Relaxed surfaces of Mn2VO5 (C2/c)

Miller indices refer to the conventional cell with roughly a = 8.3 Å, b = 7.8 Å, c = 7.2 Å, beta = 120.8°. A slab's termination, or an adsorbate's site, needn't be the most stable one. Unless it was free, the lattice is the bulk crystal's, which may come from another functional.

A (001) slab (16 Mn, 40 O and 8 V atoms), relaxed in r2SCAN with the first 20 atoms held:
64
Lattice="5.6047 0 0 -0.7862 11.1817 0 0 0 26.977" pbc="T T F"
O 2.74 1.784 11.936
V -0.151 4.479 11.936
O 2.346 7.375 11.936
V -0.545 10.07 11.936
O 0.277 0.454 12.681
O -0.116 6.045 12.681
O 0.042 3.193 13.026
O -0.351 8.784 13.026
Mn 1.554 1.667 13.489
Mn 4.356 1.667 13.489
Mn 1.161 7.258 13.489
Mn 3.963 7.258 13.489
O 3.066 0.141 13.951
O 2.673 5.732 13.951
O 2.831 2.88 14.296
O 2.438 8.471 14.296
O 0.368 1.55 15.041
V 2.866 4.446 15.041
O -0.025 7.141 15.041
V 2.473 10.037 15.041
O -0.471 8.469 7.501
O 5.579 0.291 7.636
O -0.079 2.968 7.776
O -0.191 5.813 7.835
Mn 3.869 9.83 7.793
Mn 1.033 4.44 8.373
V 0.033 1.593 8.695
V -0.189 7.262 8.657
O 2.831 4.252 9.015
O 2.493 10.018 9.074
O 1.411 7.361 9.436
O 1.566 1.679 9.56
O 4.259 1.483 9.806
O 4.141 7.301 9.827
Mn 2.734 5.872 10.316
Mn 2.9 0.251 10.353
Mn 2.777 3.016 10.401
Mn 2.386 8.633 10.439
O 1.006 4.422 10.693
O 0.76 10.092 10.821
O 3.844 4.36 11.32
O 3.464 9.947 11.337
O 4.069 10.159 15.64
O 4.476 4.564 15.657
O 1.169 10.015 16.156
O 1.709 4.503 16.284
Mn 0.329 0.292 16.538
Mn -0.062 5.909 16.576
Mn -0.185 8.674 16.624
Mn -0.019 3.053 16.661
O 4.178 1.624 17.15
O 4.061 7.442 17.171
O 1.149 7.246 17.417
O 1.304 1.564 17.541
O -0.564 10.089 17.903
O -0.116 4.673 17.962
V 2.904 1.663 18.32
V 2.682 7.332 18.282
Mn 1.682 4.485 18.604
O 2.906 3.112 19.142
O 2.793 5.957 19.201
Mn 3.664 10.277 19.184
O 2.74 8.634 19.341
O 3.186 0.456 19.476
